Relaxed structures: Nb6FeRh

In Nb6FeRh, every Rh atom was replaced by Ru or Pd. Each began in the structure of Nb6FeRh, and the atoms and the lattice relaxed within its symmetry.

Nb6FeRh (Pm-3), relaxed in PBEsol (VASP):
{"group": "Pm-3", "cell": {"a": 5.061}, "sites": [["Fe", "1a", 0, 0, 0], ["Nb", "6f", 0, 0.5, 0.2472], ["Rh", "1b", 0.5, 0.5, 0.5]]}

Nb6FeRh (Pm-3), relaxed in BEEF-vdW (VASP):
{"group": "Pm-3", "cell": {"a": 5.126}, "sites": [["Fe", "1a", 0, 0, 0], ["Nb", "6f", 0, 0.5, 0.2473], ["Rh", "1b", 0.5, 0.5, 0.5]]}

Nb6FeRh (Pm-3), relaxed in WC (Quantum ESPRESSO):
{"group": "Pm-3", "cell": {"a": 5.071}, "sites": [["Fe", "1a", 0, 0, 0], ["Nb", "6f", 0, 0.5, 0.2471], ["Rh", "1b", 0.5, 0.5, 0.5]]}

Nb6FeRh (Pm-3), relaxed in r2SCAN+rVV10 (VASP):
{"group": "Pm-3", "cell": {"a": 5.09}, "sites": [["Fe", "1a", 0, 0, 0], ["Nb", "6f", 0, 0.5, 0.2473], ["Rh", "1b", 0.5, 0.5, 0.5]]}

Nb6FeRh (Pm-3), relaxed in HSE06 (VASP):
{"group": "Pm-3", "cell": {"a": 5.071}, "sites": [["Fe", "1a", 0, 0, 0], ["Nb", "6f", 0, 0.5, 0.2479], ["Rh", "1b", 0.5, 0.5, 0.5]]}

Nb6FeRh (Pm-3), relaxed in LDA (SIESTA):
{"group": "Pm-3", "cell": {"a": 5.034}, "sites": [["Fe", "1a", 0, 0, 0], ["Nb", "6f", 0, 0.5, 0.247], ["Rh", "1b", 0.5, 0.5, 0.5]]}

Nb6FeRu (Pm-3), relaxed in PBEsol (VASP):
{"group": "Pm-3", "cell": {"a": 5.058}, "sites": [["Fe", "1a", 0, 0, 0], ["Nb", "6f", 0, 0.5, 0.2483], ["Ru", "1b", 0.5, 0.5, 0.5]]}

Nb6FeRu (Pm-3), relaxed in BEEF-vdW (VASP):
{"group": "Pm-3", "cell": {"a": 5.122}, "sites": [["Fe", "1a", 0, 0, 0], ["Nb", "6f", 0, 0.5, 0.2484], ["Ru", "1b", 0.5, 0.5, 0.5]]}

Nb6FeRu (Pm-3), relaxed in WC (Quantum ESPRESSO):
{"group": "Pm-3", "cell": {"a": 5.068}, "sites": [["Fe", "1a", 0, 0, 0], ["Nb", "6f", 0, 0.5, 0.2483], ["Ru", "1b", 0.5, 0.5, 0.5]]}

Nb6FePd (Pm-3), relaxed in PBEsol (VASP):
{"group": "Pm-3", "cell": {"a": 5.073}, "sites": [["Fe", "1a", 0, 0, 0], ["Nb", "6f", 0, 0.5, 0.2455], ["Pd", "1b", 0.5, 0.5, 0.5]]}

Nb6FePd (Pm-3), relaxed in BEEF-vdW (VASP):
{"group": "Pm-3", "cell": {"a": 5.141}, "sites": [["Fe", "1a", 0, 0, 0], ["Nb", "6f", 0, 0.5, 0.2456], ["Pd", "1b", 0.5, 0.5, 0.5]]}

Nb6FePd (Pm-3), relaxed in WC (Quantum ESPRESSO):
{"group": "Pm-3", "cell": {"a": 5.084}, "sites": [["Fe", "1a", 0, 0, 0], ["Nb", "6f", 0, 0.5, 0.2453], ["Pd", "1b", 0.5, 0.5, 0.5]]}

Nb6FePd (Pm-3), relaxed in r2SCAN+rVV10 (VASP):
{"group": "Pm-3", "cell": {"a": 5.104}, "sites": [["Fe", "1a", 0, 0, 0], ["Nb", "6f", 0, 0.5, 0.2458], ["Pd", "1b", 0.5, 0.5, 0.5]]}

Nb6FePd (Pm-3), relaxed in HSE06 (VASP):
{"group": "Pm-3", "cell": {"a": 5.087}, "sites": [["Fe", "1a", 0, 0, 0], ["Nb", "6f", 0, 0.5, 0.2463], ["Pd", "1b", 0.5, 0.5, 0.5]]}

Nb6FePd (Pm-3), relaxed in LDA (SIESTA):
{"group": "Pm-3", "cell": {"a": 5.044}, "sites": [["Fe", "1a", 0, 0, 0], ["Nb", "6f", 0, 0.5, 0.2453], ["Pd", "1b", 0.5, 0.5, 0.5]]}
